Relaxed structures: Y4S3O4

In Y4S3O4, a fraction x of the Y atoms was replaced by Lu. Every composition used one cell of 11 atoms with 4 of these sites, and the atoms and the lattice relaxed.

Y3LuS3O4 (Amm2), relaxed in PBEsol (VASP):
{"group": "Amm2", "cell": {"a": 8.053, "b": 3.729, "c": 11.882}, "sites": [["Lu", "2a", 0, 0, 0.0007], ["O", "2a", 0, 0, 0.592], ["O", "2b", 0.5, 0, 0.6194], ["O", "4c", 0.2428, 0, 0.0834], ["S", "2a", 0, 0, 0.3209], ["S", "4c", 0.3656, 0, 0.3512], ["Y", "2b", 0.5, 0, 0.0147], ["Y", "4c", 0.2359, 0, 0.6869]]}

Y2Lu2S3O4 (Amm2), relaxed in PBEsol (VASP):
{"group": "Amm2", "cell": {"a": 8.03, "b": 3.705, "c": 11.832}, "sites": [["Lu", "2a", 0, 0, 0.9999], ["Lu", "2b", 0.5, 0, 0.0154], ["O", "2a", 0, 0, 0.5921], ["O", "2b", 0.5, 0, 0.6178], ["O", "4c", 0.245, 0, 0.0824], ["S", "2a", 0, 0, 0.3201], ["S", "4c", 0.3655, 0, 0.3535], ["Y", "4c", 0.2367, 0, 0.6871]]}

YLu3S3O4 (Amm2), relaxed in PBEsol (VASP):
{"group": "Amm2", "cell": {"a": 7.965, "b": 3.686, "c": 11.829}, "sites": [["Lu", "2b", 0.5, 0, 0.0164], ["Lu", "4c", 0.2371, 0, 0.6868], ["O", "2a", 0, 0, 0.594], ["O", "2b", 0.5, 0, 0.6198], ["O", "4c", 0.2469, 0, 0.0858], ["S", "2a", 0, 0, 0.3146], ["S", "4c", 0.3638, 0, 0.3517], ["Y", "2a", 0, 0, 0.9976]]}

Lu4S3O4 (Amm2), relaxed in r2SCAN (VASP):
{"group": "Amm2", "cell": {"a": 8.069, "b": 3.687, "c": 11.837}, "sites": [["Lu", "2a", 0, 0, 0.0001], ["Lu", "2b", 0.5, 0, 0.0162], ["Lu", "4c", 0.2369, 0, 0.6862], ["O", "2a", 0, 0, 0.5952], ["O", "2b", 0.5, 0, 0.6199], ["O", "4c", 0.2454, 0, 0.0833], ["S", "2a", 0, 0, 0.32], ["S", "4c", 0.3672, 0, 0.3503]]}

Lu4S3O4 (Amm2), relaxed in PBEsol (VASP):
{"group": "Amm2", "cell": {"a": 7.973, "b": 3.664, "c": 11.739}, "sites": [["Lu", "2a", 0, 0, 0.9994], ["Lu", "2b", 0.5, 0, 0.0152], ["Lu", "4c", 0.2369, 0, 0.6869], ["O", "2a", 0, 0, 0.5944], ["O", "2b", 0.5, 0, 0.62], ["O", "4c", 0.2452, 0, 0.0837], ["S", "2a", 0, 0, 0.319], ["S", "4c", 0.3641, 0, 0.3509]]}
